Relaxed crystal structures

Ru4AlSi3 (P4/mmm), relaxed in r2SCAN:
{"group": "P4/mmm", "cell": {"a": 4.128, "c": 5.85}, "sites": [["Ru", "4i", 0, 0.5, 0.256], ["Al", "1a", 0, 0, 0], ["Si", "1b", 0, 0, 0.5], ["Si", "1c", 0.5, 0.5, 0], ["Si", "1d", 0.5, 0.5, 0.5]]}

Ru4AlSi3 (R-3m), relaxed in r2SCAN:
{"group": "R-3m", "cell": {"a": 4.135, "c": 20.205}, "sites": [["Ru", "6c", 0, 0, 0.1277], ["Ru", "6c", 0, 0, 0.3776], ["Al", "3a", 0, 0, 0], ["Si", "3b", 0, 0, 0.5], ["Si", "6c", 0, 0, 0.2521]]}

Ru4ZnSi3 (R-3m), relaxed in r2SCAN:
{"group": "R-3m", "cell": {"a": 4.128, "c": 20.358}, "sites": [["Ru", "6c", 0, 0, 0.1297], ["Ru", "6c", 0, 0, 0.3794], ["Zn", "3a", 0, 0, 0], ["Si", "3b", 0, 0, 0.5], ["Si", "6c", 0, 0, 0.2523]]}

Fe4GeSi3 (Im-3m), relaxed in PBEsol:
{"group": "Im-3m", "cell": {"a": 5.528}, "sites": [["Fe", "8c", 0.25, 0.25, 0.25], ["Ge", "2a", 0, 0, 0], ["Si", "6b", 0, 0.5, 0.5]]}

ScRu4Si3 (R-3m), relaxed in r2SCAN:
{"group": "R-3m", "cell": {"a": 4.217, "c": 20.463}, "sites": [["Ru", "6c", 0, 0, 0.1303], ["Ru", "6c", 0, 0, 0.3809], ["Sc", "3a", 0, 0, 0], ["Si", "3b", 0, 0, 0.5], ["Si", "6c", 0, 0, 0.2519]]}

Fe4AlSi3 (R-3m), relaxed in r2SCAN:
{"group": "R-3m", "cell": {"a": 3.887, "c": 19.037}, "sites": [["Fe", "6c", 0, 0, 0.1276], ["Fe", "6c", 0, 0, 0.3777], ["Al", "3a", 0, 0, 0], ["Si", "3b", 0, 0, 0.5], ["Si", "6c", 0, 0, 0.2516]]}
